Relaxed structures from a DFT study of C on Se's site in free-standing monolayer 1T-PtSe2

They can include metastable forms and reference structures, such as a clean host or a free molecule. Learned potentials proposed many of the starting structures, and made any amorphous part.

A slab (CPt25Se49, charge +2), relaxed in r2SCAN+rVV10:
75
Lattice="18.4222 0 0 -9.2111 15.9541 0 0 0 19" pbc="T T F"
Se 16.52 1.023 8.038
Se 1.895 1.024 8.059
Se -0.003 4.313 8.058
Se 5.547 1.064 8.242
Se 12.866 1.063 8.224
Se 3.718 4.27 8.22
Se 14.725 4.257 8.227
Se -1.849 7.447 8.246
Se 1.855 7.456 8.243
Se -5.524 13.815 8.245
Se 5.514 13.797 8.222
Se 9.21 13.812 8.225
Se 9.21 1.061 8.283
Se 7.374 4.252 8.301
Se 11.064 4.255 8.303
Se 5.529 7.446 8.302
Se 9.224 7.45 8.318
Se 12.915 7.444 8.311
Se -3.681 10.635 8.287
Se -0.001 10.633 8.271
Se 3.684 10.63 8.282
Se 7.377 10.64 8.301
Se 11.063 10.65 8.309
Se -1.841 13.822 8.271
Se 1.836 13.82 8.266
Pt 1.734 3.123 9.445
Pt 3.679 0.01 9.524
Pt 14.743 -0.001 9.488
Pt -0.011 0.158 9.458
Pt -1.709 3.095 9.456
Pt 0.008 6.365 9.524
Pt 5.509 3.184 9.588
Pt 9.221 3.189 9.619
Pt 12.929 3.176 9.583
Pt -3.65 6.342 9.597
Pt 3.672 6.364 9.589
Pt 7.374 6.382 9.629
Pt 11.075 6.38 9.638
Pt -5.513 9.578 9.63
Pt -1.836 9.563 9.597
Pt 1.842 9.568 9.599
Pt 5.532 9.578 9.619
Pt 9.222 9.589 9.637
Pt -7.383 12.811 9.596
Pt -3.686 12.769 9.598
Pt 0.002 12.76 9.601
Pt 3.687 12.763 9.591
Pt 7.377 12.796 9.579
Pt -1.842 15.951 9.598
Pt 1.846 15.951 9.592
C 0.047 2.155 9.895
Se 3.586 2.136 10.841
Se 14.868 2.104 10.835
Se 1.803 5.223 10.841
Se 7.417 15.01 10.836
Se 7.356 2.126 10.929
Se 11.09 2.121 10.928
Se -1.765 5.205 10.852
Se 5.51 5.305 10.928
Se 12.94 5.286 10.94
Se -3.661 8.478 10.932
Se 0.007 8.462 10.905
Se 3.68 8.493 10.929
Se -5.539 11.733 10.932
Se -1.842 11.696 10.928
Se 1.85 11.699 10.93
Se 5.544 11.731 10.926
Se 9.209 11.752 10.938
Se -3.717 14.915 10.905
Se 0.007 14.891 10.93
Se 3.73 14.913 10.893
Se -7.423 15.011 10.853
Se 9.224 5.316 10.957
Se 7.376 8.517 10.957
Se 11.068 8.516 10.962

A slab (CPt25Se49, charge +2, net moment 2 μB), relaxed in r2SCAN+rVV10:
75
Lattice="18.4222 0 0 -9.2111 15.9541 0 0 0 19" pbc="T T F"
Se 1.9 1.032 8.049
Se 16.525 1.031 8.046
Se 0.003 4.322 8.045
Se 5.546 1.065 8.236
Se 12.88 1.063 8.233
Se 3.709 4.267 8.219
Se 14.723 4.264 8.221
Se -1.85 7.462 8.232
Se 1.859 7.463 8.23
Se -5.519 13.809 8.236
Se 5.522 13.806 8.232
Se 9.213 13.799 8.22
Se 9.213 1.059 8.284
Se 7.373 4.245 8.301
Se 11.062 4.245 8.301
Se 5.529 7.441 8.298
Se 9.219 7.439 8.311
Se 12.907 7.44 8.301
Se -3.68 10.636 8.282
Se 0.003 10.641 8.269
Se 3.689 10.635 8.28
Se 7.374 10.635 8.299
Se 11.062 10.636 8.3
Se -1.838 13.825 8.271
Se 1.842 13.823 8.269
Pt 0 0.145 9.45
Pt 3.676 0.005 9.512
Pt 14.749 0.003 9.507
Pt -1.701 3.113 9.454
Pt 1.715 3.121 9.451
Pt 0.005 6.374 9.505
Pt 7.365 -0.001 9.595
Pt 5.495 3.185 9.583
Pt 9.216 3.182 9.621
Pt 12.936 3.181 9.582
Pt -3.654 6.353 9.583
Pt 3.666 6.359 9.581
Pt 7.367 6.373 9.628
Pt 11.069 6.371 9.63
Pt -5.517 9.571 9.62
Pt -1.836 9.57 9.592
Pt 1.843 9.57 9.591
Pt 5.527 9.572 9.617
Pt 9.217 9.577 9.629
Pt -7.378 12.792 9.583
Pt -3.686 12.767 9.595
Pt 0.001 12.764 9.6
Pt 3.689 12.766 9.592
Pt 7.38 12.79 9.582
Pt 1.85 15.952 9.593
C 0.013 2.117 9.88
Se 3.565 2.122 10.84
Se 14.869 2.117 10.84
Se -1.765 5.213 10.84
Se 1.778 5.219 10.837
Se -7.423 14.995 10.839
Se 7.426 14.995 10.836
Se 7.341 2.127 10.926
Se 11.09 2.125 10.925
Se 5.494 5.3 10.929
Se 12.939 5.294 10.932
Se -3.663 8.48 10.924
Se 0.004 8.464 10.896
Se 3.671 8.485 10.922
Se -5.539 11.722 10.925
Se -1.845 11.698 10.926
Se 1.848 11.698 10.925
Se 5.542 11.723 10.923
Se 9.212 11.735 10.929
Se -3.725 14.914 10.899
Se 0.002 14.896 10.927
Se 3.728 14.912 10.897
Se 9.217 5.312 10.955
Se 7.369 8.508 10.953
Se 11.062 8.506 10.954

A slab (CPt25Se49), relaxed in r2SCAN+rVV10:
75
Lattice="18.4222 0 0 -9.2111 15.9541 0 0 0 19" pbc="T T F"
Se 1.902 1.029 8.037
Se 16.52 1.029 8.037
Se 0 4.324 8.037
Se 5.55 1.071 8.234
Se 12.872 1.071 8.234
Se 3.717 4.273 8.21
Se 14.706 4.273 8.21
Se -1.86 7.462 8.234
Se 1.86 7.462 8.234
Se -5.521 13.803 8.235
Se 5.521 13.803 8.234
Se 9.211 13.79 8.21
Se 9.211 1.072 8.29
Se 7.368 4.252 8.315
Se 11.054 4.252 8.315
Se 5.524 7.446 8.315
Se 9.211 7.445 8.334
Se 12.898 7.446 8.315
Se -3.691 10.632 8.29
Se 0 10.639 8.27
Se 3.691 10.632 8.29
Se 7.368 10.638 8.315
Se 11.055 10.638 8.315
Se -1.84 13.826 8.27
Se 1.84 13.826 8.27
Pt 0 0.15 9.416
Pt -1.712 3.116 9.416
Pt 1.712 3.116 9.416
Pt 3.678 0.004 9.499
Pt 14.744 0.004 9.499
Pt 0 6.374 9.499
Pt 7.364 0.002 9.592
Pt 11.058 0.002 9.592
Pt 5.494 3.183 9.586
Pt 9.211 3.188 9.63
Pt 12.928 3.183 9.586
Pt -3.661 6.357 9.586
Pt 3.661 6.357 9.586
Pt 7.361 6.377 9.642
Pt 11.061 6.377 9.642
Pt -5.525 9.574 9.63
Pt -1.842 9.567 9.592
Pt 1.842 9.567 9.592
Pt 5.525 9.574 9.63
Pt 9.211 9.582 9.642
Pt -7.378 12.796 9.586
Pt -3.689 12.767 9.592
Pt 0 12.763 9.598
Pt 3.689 12.767 9.592
Pt 7.378 12.796 9.586
C 0 2.128 9.89
Se 3.563 2.122 10.813
Se 14.86 2.122 10.813
Se -1.776 5.216 10.814
Se 1.777 5.216 10.813
Se -7.425 14.999 10.814
Se 7.425 14.999 10.813
Se 7.338 2.12 10.931
Se 11.085 2.12 10.93
Se 5.489 5.296 10.928
Se 12.933 5.296 10.928
Se -3.662 8.486 10.931
Se 0 8.464 10.889
Se 3.662 8.486 10.931
Se -5.536 11.731 10.931
Se -1.844 11.699 10.922
Se 1.844 11.699 10.922
Se 5.536 11.731 10.93
Se 9.211 11.743 10.928
Se -3.724 14.913 10.889
Se 0 14.893 10.922
Se 3.723 14.913 10.889
Se 9.211 5.311 10.963
Se 7.363 8.513 10.963
Se 11.059 8.513 10.963

A slab (CPt25Se49, charge +1, net moment 1 μB), relaxed in r2SCAN+rVV10:
75
Lattice="18.4222 0 0 -9.2111 15.9541 0 0 0 19" pbc="T T F"
Se -0.002 4.333 8.038
Se 1.899 1.04 8.057
Se 16.522 1.041 8.057
Se 5.538 1.069 8.249
Se 12.884 1.068 8.247
Se 3.701 4.266 8.224
Se 14.723 4.266 8.224
Se -1.858 7.471 8.226
Se 1.86 7.471 8.226
Se -5.522 13.812 8.245
Se 5.522 13.811 8.243
Se 9.212 13.794 8.218
Se 9.211 1.065 8.298
Se 7.365 4.24 8.315
Se 11.058 4.241 8.314
Se 5.526 7.437 8.305
Se 9.212 7.436 8.322
Se 12.898 7.439 8.305
Se -3.689 10.639 8.287
Se 0 10.648 8.272
Se 3.69 10.638 8.286
Se 7.368 10.635 8.305
Se 11.057 10.636 8.307
Se -1.841 13.831 8.28
Se 1.841 13.83 8.279
Pt -0.001 0.131 9.438
Pt 1.695 3.127 9.449
Pt 3.67 0.005 9.523
Pt 14.752 0.004 9.52
Pt -1.695 3.125 9.451
Pt 0.001 6.384 9.492
Pt 7.36 0.003 9.604
Pt 11.062 0.003 9.603
Pt 5.481 3.185 9.595
Pt 9.212 3.181 9.637
Pt 12.944 3.184 9.593
Pt -3.658 6.359 9.578
Pt 3.661 6.361 9.579
Pt 7.361 6.368 9.636
Pt 11.064 6.369 9.636
Pt -5.522 9.568 9.622
Pt -1.841 9.573 9.591
Pt 1.843 9.573 9.59
Pt 5.524 9.568 9.62
Pt 9.213 9.572 9.63
Pt -7.377 12.787 9.589
Pt -3.689 12.768 9.599
Pt 0 12.767 9.606
Pt 3.689 12.767 9.598
Pt 7.377 12.785 9.587
C 0.007 2.073 9.899
Se 3.552 2.123 10.844
Se 14.873 2.12 10.844
Se -1.761 5.222 10.83
Se 1.764 5.223 10.829
Se -7.427 14.976 10.834
Se 7.427 14.976 10.832
Se 7.332 2.127 10.935
Se 11.094 2.127 10.934
Se 5.484 5.301 10.933
Se 12.942 5.3 10.934
Se -3.661 8.48 10.923
Se 0.001 8.468 10.889
Se 3.664 8.482 10.923
Se -5.536 11.717 10.927
Se -1.845 11.698 10.927
Se 1.846 11.698 10.926
Se 5.537 11.716 10.926
Se 9.211 11.725 10.924
Se -3.727 14.911 10.903
Se 0.001 14.897 10.931
Se 3.728 14.91 10.901
Se 9.213 5.31 10.962
Se 7.365 8.504 10.954
Se 11.06 8.504 10.955

A slab (CPt25Se49, charge +1, net moment 1 μB), relaxed in r2SCAN+rVV10:
75
Lattice="18.4222 0 0 -9.2111 15.9541 0 0 0 19" pbc="T T F"
Se -0.008 4.332 8.041
Se 1.896 1.038 8.056
Se 16.517 1.042 8.053
Se 5.537 1.07 8.249
Se 12.879 1.068 8.24
Se 3.703 4.268 8.222
Se 14.722 4.267 8.22
Se -1.857 7.47 8.227
Se 1.859 7.47 8.227
Se -5.524 13.815 8.247
Se 5.52 13.809 8.237
Se 9.211 13.797 8.218
Se 9.209 1.066 8.295
Se 7.366 4.242 8.313
Se 11.058 4.245 8.31
Se 5.527 7.439 8.304
Se 9.213 7.439 8.32
Se 12.9 7.442 8.304
Se -3.688 10.64 8.288
Se -0.001 10.647 8.272
Se 3.689 10.637 8.284
Se 7.371 10.637 8.304
Se 11.059 10.639 8.307
Se -1.843 13.831 8.28
Se 1.838 13.83 8.276
Pt -0.008 0.137 9.438
Pt 1.699 3.13 9.444
Pt 3.668 0.008 9.524
Pt 14.747 0.003 9.512
Pt -1.7 3.122 9.453
Pt 0.001 6.383 9.495
Pt 7.36 0.004 9.603
Pt 11.06 0.003 9.599
Pt 5.484 3.186 9.594
Pt 9.214 3.183 9.633
Pt 12.942 3.184 9.587
Pt -3.657 6.356 9.578
Pt 3.663 6.363 9.579
Pt 7.364 6.371 9.634
Pt 11.066 6.371 9.634
Pt -5.52 9.57 9.624
Pt -1.841 9.573 9.592
Pt 1.843 9.574 9.59
Pt 5.527 9.57 9.617
Pt 9.215 9.575 9.63
Pt -7.379 12.792 9.59
Pt -3.69 12.77 9.6
Pt -0.001 12.767 9.605
Pt 3.688 12.767 9.594
Pt 7.376 12.786 9.583
C 0.027 2.084 9.897
Se 3.557 2.129 10.841
Se 14.872 2.116 10.842
Se -1.76 5.22 10.833
Se 1.771 5.226 10.826
Se -7.431 14.982 10.835
Se 7.423 14.981 10.829
Se 7.336 2.129 10.933
Se 11.095 2.127 10.93
Se 5.488 5.304 10.93
Se 12.942 5.297 10.932
Se -3.661 8.478 10.923
Se 0.002 8.468 10.89
Se 3.667 8.486 10.922
Se -5.538 11.719 10.929
Se -1.846 11.698 10.927
Se 1.846 11.699 10.925
Se 5.537 11.719 10.923
Se 9.209 11.729 10.924
Se -3.728 14.914 10.903
Se 0.001 14.898 10.929
Se 3.726 14.91 10.897
Se 9.216 5.312 10.959
Se 7.367 8.506 10.952
Se 11.062 8.505 10.955

A slab (CPt25Se49, charge +1, net moment 1 μB), relaxed in HSE06:
75
Lattice="18.4601 0 0 -9.23 15.9869 0 0 0 19" pbc="T T F"
Se -0.003 4.329 8.046
Se 1.9 1.036 8.073
Se 16.558 1.038 8.072
Se -1.869 7.489 8.247
Se 1.863 7.488 8.247
Se 9.229 13.813 8.239
Se 5.55 1.076 8.282
Se 9.228 1.073 8.335
Se 12.906 1.077 8.278
Se 3.705 4.277 8.26
Se 14.752 4.278 8.262
Se 5.537 7.457 8.336
Se 12.918 7.459 8.337
Se -3.7 10.664 8.316
Se -0.003 10.673 8.297
Se 3.695 10.663 8.314
Se 7.38 10.656 8.332
Se 11.077 10.657 8.334
Se -5.534 13.84 8.271
Se 5.53 13.839 8.267
Se -1.847 13.864 8.312
Se 1.841 13.864 8.31
Se 7.379 4.254 8.352
Se 11.076 4.256 8.351
Se 9.228 7.454 8.353
Pt -0.002 0.114 9.417
Pt -1.7 3.125 9.433
Pt 1.7 3.128 9.43
Pt 3.674 0.005 9.524
Pt 14.782 0.004 9.519
Pt -0.002 6.39 9.479
Pt 7.373 0.006 9.616
Pt 11.083 0.007 9.615
Pt 5.492 3.195 9.608
Pt 12.964 3.196 9.605
Pt -3.673 6.38 9.584
Pt 3.668 6.38 9.584
Pt 7.375 6.388 9.648
Pt 11.081 6.389 9.649
Pt -5.537 9.593 9.631
Pt -1.847 9.593 9.593
Pt 1.843 9.593 9.592
Pt 5.533 9.592 9.627
Pt 9.228 9.595 9.638
Pt -7.394 12.811 9.593
Pt -3.698 12.797 9.607
Pt -0.002 12.795 9.613
Pt 3.694 12.796 9.604
Pt 7.389 12.81 9.589
Pt 9.228 3.193 9.653
C 0.007 2.065 9.854
Se 3.55 2.129 10.82
Se 14.909 2.126 10.819
Se -1.766 5.223 10.793
Se 1.764 5.225 10.792
Se -7.449 15.006 10.809
Se 7.444 15.006 10.806
Se 7.345 2.135 10.927
Se 11.114 2.135 10.926
Se 5.492 5.319 10.921
Se 12.964 5.318 10.922
Se -3.671 8.503 10.908
Se -0.002 8.475 10.862
Se 3.667 8.505 10.907
Se 7.377 8.528 10.942
Se 11.079 8.528 10.944
Se -5.549 11.743 10.914
Se -1.85 11.721 10.911
Se 1.847 11.721 10.909
Se 5.544 11.743 10.911
Se 9.227 11.752 10.907
Se -3.741 14.945 10.888
Se -0.001 14.928 10.919
Se 3.738 14.944 10.885
Se 9.228 5.329 10.954

A slab (CPt25Se49), relaxed in HSE06:
75
Lattice="18.4601 0 0 -9.23 15.9869 0 0 0 19" pbc="T T F"
Se 1.904 1.032 8.054
Se 16.556 1.032 8.055
Se 0 4.33 8.053
Se 3.722 4.281 8.235
Se 14.738 4.281 8.236
Se 9.23 13.821 8.236
Se 5.562 1.074 8.256
Se 9.23 1.074 8.314
Se 12.899 1.074 8.257
Se 7.383 4.262 8.341
Se 11.076 4.262 8.342
Se -1.866 7.478 8.257
Se 1.865 7.478 8.257
Se 5.536 7.461 8.342
Se 12.923 7.461 8.342
Se -3.699 10.654 8.315
Se 0 10.661 8.293
Se 3.699 10.654 8.315
Se 7.383 10.659 8.342
Se 11.077 10.659 8.342
Se -5.533 13.83 8.257
Se 5.533 13.831 8.257
Se -1.844 13.854 8.293
Se 1.844 13.854 8.293
Se 9.23 7.461 8.363
Pt 0 0.146 9.404
Pt -1.72 3.125 9.402
Pt 1.72 3.125 9.401
Pt 3.684 0.004 9.496
Pt 14.777 0.005 9.497
Pt 0 6.385 9.496
Pt 7.379 0.002 9.594
Pt 11.081 0.002 9.594
Pt 5.506 3.19 9.588
Pt 9.23 3.195 9.635
Pt 12.954 3.19 9.588
Pt -3.669 6.371 9.589
Pt 3.669 6.371 9.589
Pt 7.376 6.39 9.647
Pt 11.084 6.39 9.648
Pt -5.536 9.594 9.635
Pt -1.845 9.587 9.594
Pt 1.845 9.587 9.594
Pt 5.536 9.594 9.635
Pt 9.23 9.601 9.648
Pt -7.393 12.822 9.589
Pt -3.696 12.793 9.594
Pt 0 12.79 9.6
Pt 3.697 12.793 9.594
Pt 7.393 12.822 9.589
C 0 2.132 9.856
Se 3.568 2.127 10.788
Se 14.892 2.128 10.789
Se -1.78 5.223 10.788
Se 1.779 5.223 10.788
Se -7.442 15.031 10.79
Se 7.442 15.031 10.79
Se 7.353 2.123 10.912
Se 11.106 2.123 10.912
Se 5.499 5.307 10.909
Se 9.23 5.322 10.946
Se 12.96 5.307 10.909
Se -3.669 8.505 10.912
Se 0 8.478 10.866
Se 3.669 8.504 10.912
Se 7.377 8.53 10.947
Se 11.082 8.53 10.947
Se -1.848 11.723 10.902
Se 1.848 11.723 10.902
Se -5.546 11.755 10.912
Se 5.546 11.755 10.912
Se 9.23 11.769 10.909
Se -3.733 14.945 10.867
Se 0 14.924 10.901
Se 3.734 14.945 10.867

A slab (CPt25Se49, charge +2), relaxed in HSE06:
75
Lattice="18.4601 0 0 -9.23 15.9869 0 0 0 19" pbc="T T F"
Se -0.003 4.318 8.034
Se 1.904 1.031 8.073
Se 16.559 1.037 8.069
Se -1.871 7.492 8.24
Se 1.869 7.493 8.236
Se 9.23 13.805 8.239
Se 5.548 1.081 8.292
Se 9.227 1.079 8.34
Se 12.908 1.084 8.285
Se 3.706 4.279 8.267
Se 14.758 4.277 8.271
Se 5.539 7.464 8.337
Se 12.916 7.464 8.341
Se -3.698 10.672 8.318
Se -0.003 10.677 8.292
Se 3.693 10.671 8.311
Se 7.381 10.658 8.33
Se 11.078 10.659 8.335
Se -5.532 13.843 8.277
Se 5.529 13.841 8.266
Se -1.846 13.871 8.314
Se 1.842 13.871 8.31
Se 7.375 4.26 8.358
Se 11.078 4.263 8.357
Se 9.227 7.458 8.356
Pt 0 0.105 9.415
Pt -1.701 3.122 9.435
Pt 1.703 3.123 9.43
Pt 3.674 0.003 9.536
Pt 14.786 0.002 9.523
Pt 0.001 6.381 9.461
Pt 7.375 0.007 9.626
Pt 11.085 0.008 9.621
Pt 5.49 3.195 9.624
Pt 12.968 3.197 9.619
Pt -3.669 6.383 9.589
Pt 3.67 6.384 9.585
Pt -5.534 9.595 9.636
Pt -1.844 9.591 9.592
Pt 1.844 9.592 9.589
Pt 5.534 9.594 9.628
Pt 9.23 9.596 9.642
Pt -7.391 12.809 9.599
Pt -3.694 12.798 9.616
Pt 0.001 12.794 9.613
Pt 3.693 12.798 9.607
Pt 7.388 12.806 9.591
Pt 9.229 3.194 9.662
Pt 7.374 6.39 9.657
Pt 11.083 6.391 9.66
C 0.016 2.051 9.844
Se 3.549 2.126 10.833
Se 14.916 2.119 10.828
Se -1.753 5.214 10.791
Se 1.761 5.214 10.788
Se -7.451 14.998 10.819
Se 7.451 14.998 10.811
Se 7.348 2.134 10.939
Se 11.115 2.134 10.936
Se 5.49 5.319 10.933
Se 12.971 5.317 10.935
Se -3.667 8.502 10.915
Se 0.003 8.457 10.858
Se 3.669 8.504 10.912
Se -5.544 11.74 10.924
Se -1.844 11.713 10.917
Se 1.849 11.713 10.914
Se 5.544 11.74 10.917
Se 9.228 11.749 10.914
Se -3.738 14.942 10.901
Se 0.003 14.923 10.926
Se 3.742 14.942 10.893
Se 9.229 5.328 10.966
Se 7.377 8.529 10.95
Se 11.082 8.529 10.954

A slab (CPt25Se49, charge -1, net moment 1 μB), relaxed in r2SCAN+rVV10:
75
Lattice="18.4222 0 0 -9.2111 15.9541 0 0 0 19" pbc="T T F"
Se 1.87 1.048 8.048
Se 16.55 1.049 8.048
Se -0.002 4.287 8.048
Se 5.547 1.08 8.211
Se 12.873 1.08 8.21
Se 3.749 4.293 8.188
Se 14.67 4.294 8.187
Se -1.868 7.457 8.21
Se 1.866 7.457 8.21
Se -0.001 10.635 8.231
Se -5.531 13.801 8.212
Se -1.845 13.829 8.231
Se 1.843 13.829 8.231
Se 5.529 13.801 8.21
Se 9.21 13.756 8.192
Se 9.21 1.08 8.262
Se 7.373 4.258 8.3
Se 11.046 4.258 8.3
Se 5.531 7.45 8.3
Se 9.21 7.446 8.324
Se 12.889 7.45 8.3
Se -3.699 10.629 8.263
Se 3.697 10.629 8.263
Se 7.368 10.631 8.301
Se 11.052 10.632 8.302
Pt -0.001 0.144 9.41
Pt -1.722 3.122 9.409
Pt 1.72 3.122 9.409
Pt 3.674 0.006 9.475
Pt 14.746 0.007 9.474
Pt -0.001 6.372 9.473
Pt 7.361 0.003 9.561
Pt 11.059 0.003 9.56
Pt 5.498 3.184 9.571
Pt 9.21 3.189 9.614
Pt 12.921 3.184 9.571
Pt -3.666 6.363 9.571
Pt 3.664 6.364 9.571
Pt 7.361 6.378 9.631
Pt 11.059 6.378 9.631
Pt -5.525 9.575 9.616
Pt -1.842 9.567 9.56
Pt 1.84 9.567 9.56
Pt 5.523 9.575 9.615
Pt 9.21 9.582 9.632
Pt -7.377 12.792 9.573
Pt -3.691 12.769 9.561
Pt -0.001 12.764 9.555
Pt 3.689 12.769 9.561
Pt 7.375 12.791 9.572
C -0.002 2.128 10.062
Se 3.57 2.117 10.791
Se 14.849 2.117 10.79
Se -1.777 5.226 10.789
Se 1.776 5.227 10.789
Se -7.417 14.996 10.791
Se 7.414 14.995 10.79
Se 7.341 2.108 10.915
Se 11.078 2.108 10.915
Se 5.488 5.297 10.913
Se 12.932 5.297 10.913
Se -3.655 8.497 10.915
Se -0.001 8.472 10.858
Se 3.653 8.497 10.915
Se -5.524 11.733 10.916
Se -1.839 11.703 10.885
Se 1.837 11.703 10.885
Se 5.521 11.733 10.916
Se 9.21 11.744 10.915
Se -3.719 14.911 10.859
Se -0.001 14.887 10.885
Se 3.716 14.911 10.858
Se 9.21 5.308 10.952
Se 7.358 8.515 10.952
Se 11.062 8.515 10.952

A slab (CPt25Se49, charge -2, net moment 2 μB), relaxed in r2SCAN+rVV10:
75
Lattice="18.4222 0 0 -9.2111 15.9541 0 0 0 19" pbc="T T F"
Se 1.868 1.048 8.019
Se 16.539 1.048 8.033
Se -0.009 4.295 8.033
Se 5.55 1.076 8.2
Se 12.871 1.078 8.212
Se 3.754 4.295 8.172
Se 14.667 4.295 8.185
Se -1.868 7.458 8.211
Se 1.862 7.462 8.215
Se -0.001 10.636 8.223
Se 9.21 13.744 8.173
Se -5.526 13.8 8.2
Se -1.854 13.833 8.222
Se 1.84 13.825 8.222
Se 5.52 13.799 8.216
Se 9.206 1.09 8.258
Se 7.382 4.254 8.302
Se 11.046 4.266 8.31
Se 12.881 7.445 8.31
Se 5.527 7.453 8.303
Se -3.71 10.625 8.258
Se 3.694 10.629 8.282
Se 7.364 10.63 8.305
Se 11.056 10.623 8.304
Se 9.206 7.447 8.355
Pt -0.001 0.141 9.387
Pt -1.721 3.12 9.398
Pt 1.718 3.119 9.387
Pt 3.668 0.008 9.457
Pt 14.745 0.009 9.472
Pt -0.006 6.368 9.471
Pt 7.363 0.004 9.554
Pt 5.498 3.188 9.565
Pt 9.211 3.191 9.623
Pt 12.923 3.181 9.574
Pt -3.664 6.361 9.574
Pt 3.666 6.357 9.568
Pt 7.357 6.375 9.648
Pt 11.058 6.378 9.65
Pt -5.527 9.572 9.623
Pt -1.838 9.565 9.56
Pt 1.829 9.567 9.567
Pt 5.534 9.567 9.626
Pt 9.211 9.584 9.648
Pt -7.381 12.79 9.565
Pt -3.692 12.765 9.554
Pt 0.001 12.762 9.551
Pt 3.681 12.778 9.568
Pt 7.379 12.791 9.569
Pt 1.851 15.951 9.56
C 0.001 2.127 10.046
Se 3.563 2.118 10.772
Se 14.858 2.124 10.792
Se -1.78 5.213 10.792
Se 1.776 5.216 10.778
Se -3.721 14.91 10.844
Se -7.423 14.999 10.774
Se 7.424 14.997 10.78
Se 7.339 2.107 10.912
Se 11.08 2.113 10.921
Se 5.483 5.299 10.919
Se 12.937 5.293 10.922
Se -3.659 8.492 10.921
Se -0.004 8.459 10.868
Se 3.659 8.488 10.915
Se -5.524 11.735 10.912
Se -1.84 11.701 10.877
Se 1.837 11.702 10.889
Se 5.532 11.73 10.916
Se 9.205 11.746 10.92
Se -0.001 14.886 10.877
Se 3.726 14.918 10.871
Se 9.226 5.293 10.981
Se 7.357 8.518 10.978
Se 11.081 8.509 10.98

A slab (CPt25Se49, charge -2), relaxed in r2SCAN+rVV10:
75
Lattice="18.4222 0 0 -9.2111 15.9541 0 0 0 19" pbc="T T F"
Se 1.842 1.064 8.008
Se 16.576 1.064 8.008
Se -0.002 4.258 8.008
Se 5.556 1.085 8.218
Se 12.863 1.085 8.218
Se 3.728 4.282 8.217
Se 14.69 4.282 8.218
Se -1.877 7.463 8.218
Se 1.873 7.464 8.218
Se -5.531 13.792 8.218
Se 5.527 13.792 8.218
Se 9.209 13.775 8.217
Se 9.209 1.078 8.309
Se 7.378 4.26 8.334
Se 11.041 4.26 8.334
Se 5.534 7.454 8.334
Se 12.884 7.454 8.334
Se -3.698 10.631 8.31
Se -0.002 10.633 8.283
Se 3.694 10.631 8.31
Se 7.365 10.626 8.334
Se 11.053 10.626 8.334
Se -1.848 13.831 8.283
Se 1.844 13.831 8.283
Se 9.209 7.447 8.362
Pt -0.002 0.142 9.402
Pt -1.722 3.122 9.402
Pt 1.718 3.122 9.402
Pt -0.002 6.398 9.481
Pt -5.516 15.948 9.481
Pt 5.512 15.948 9.481
Pt 7.349 0.008 9.6
Pt 11.069 0.008 9.6
Pt 5.501 3.18 9.59
Pt 12.918 3.18 9.59
Pt -3.664 6.368 9.59
Pt 3.66 6.368 9.59
Pt -1.841 9.555 9.6
Pt 1.837 9.555 9.6
Pt -7.372 12.792 9.59
Pt -3.701 12.777 9.6
Pt -0.002 12.765 9.601
Pt 3.697 12.777 9.6
Pt 7.369 12.792 9.59
Pt 9.209 3.19 9.654
Pt 7.359 6.379 9.667
Pt 11.059 6.379 9.667
Pt -5.526 9.575 9.654
Pt 5.522 9.575 9.654
Pt 9.209 9.583 9.667
C -0.002 2.128 9.905
Se 3.566 2.109 10.784
Se 14.853 2.109 10.784
Se -1.768 5.228 10.784
Se 1.764 5.228 10.784
Se -7.412 15.004 10.784
Se 7.408 15.004 10.784
Se 5.482 5.295 10.941
Se 12.936 5.295 10.941
Se -0.002 8.492 10.912
Se -1.834 11.707 10.932
Se 1.83 11.707 10.932
Se 9.209 11.751 10.941
Se -3.703 14.902 10.912
Se -0.002 14.88 10.932
Se 3.699 14.902 10.912
Se 7.334 2.116 10.951
Se 11.084 2.116 10.951
Se 9.209 5.312 10.992
Se -3.659 8.488 10.951
Se 3.655 8.488 10.951
Se 7.361 8.514 10.992
Se 11.058 8.514 10.992
Se -5.534 11.736 10.951
Se 5.53 11.736 10.951

A slab (CPt25Se49, charge -1, net moment 1 μB), relaxed in HSE06:
75
Lattice="18.4601 0 0 -9.23 15.9869 0 0 0 19" pbc="T T F"
Se 1.875 1.049 8.057
Se 16.585 1.049 8.057
Se 0 4.297 8.057
Se 5.563 1.085 8.226
Se 12.897 1.085 8.227
Se 3.766 4.306 8.202
Se 14.694 4.306 8.202
Se -1.875 7.473 8.227
Se 1.875 7.473 8.226
Se 0 10.656 8.248
Se -5.542 13.824 8.226
Se 5.542 13.824 8.227
Se 9.23 13.77 8.202
Se -1.848 13.856 8.248
Se 1.848 13.856 8.248
Se 9.23 1.086 8.285
Se 7.393 4.27 8.33
Se 11.067 4.27 8.33
Se 5.548 7.465 8.33
Se 12.912 7.465 8.33
Se -3.709 10.648 8.285
Se 3.709 10.648 8.285
Se 7.386 10.647 8.33
Se 11.074 10.647 8.33
Se 9.23 7.461 8.361
Pt 0 0.136 9.383
Pt -1.728 3.129 9.383
Pt 1.728 3.129 9.383
Pt 3.68 0.007 9.461
Pt 14.78 0.007 9.461
Pt 0 6.381 9.461
Pt 7.378 0.002 9.556
Pt 11.082 0.002 9.556
Pt 5.512 3.191 9.569
Pt 9.23 3.194 9.623
Pt 12.949 3.191 9.57
Pt -3.673 6.375 9.57
Pt 3.673 6.375 9.57
Pt 7.377 6.391 9.644
Pt 11.083 6.391 9.644
Pt -5.535 9.594 9.623
Pt -1.845 9.586 9.557
Pt 1.845 9.586 9.556
Pt 5.535 9.594 9.623
Pt 9.23 9.6 9.644
Pt -7.391 12.816 9.57
Pt -3.697 12.794 9.556
Pt 0 12.79 9.551
Pt 3.697 12.794 9.556
Pt 7.391 12.816 9.57
C 0 2.132 10.026
Se 3.575 2.121 10.756
Se 14.885 2.121 10.756
Se -1.778 5.233 10.756
Se 1.778 5.233 10.756
Se 0 8.485 10.827
Se -3.728 14.942 10.827
Se 3.728 14.942 10.827
Se -7.433 15.028 10.756
Se 7.433 15.028 10.756
Se 7.357 2.108 10.895
Se 11.103 2.108 10.895
Se 5.496 5.305 10.895
Se 9.23 5.316 10.943
Se 12.964 5.305 10.895
Se -3.658 8.515 10.895
Se 3.658 8.515 10.895
Se 7.372 8.533 10.943
Se 11.088 8.533 10.943
Se -1.842 11.726 10.858
Se 1.842 11.726 10.858
Se -5.531 11.76 10.895
Se 5.531 11.76 10.895
Se 9.23 11.773 10.895
Se 0 14.916 10.858
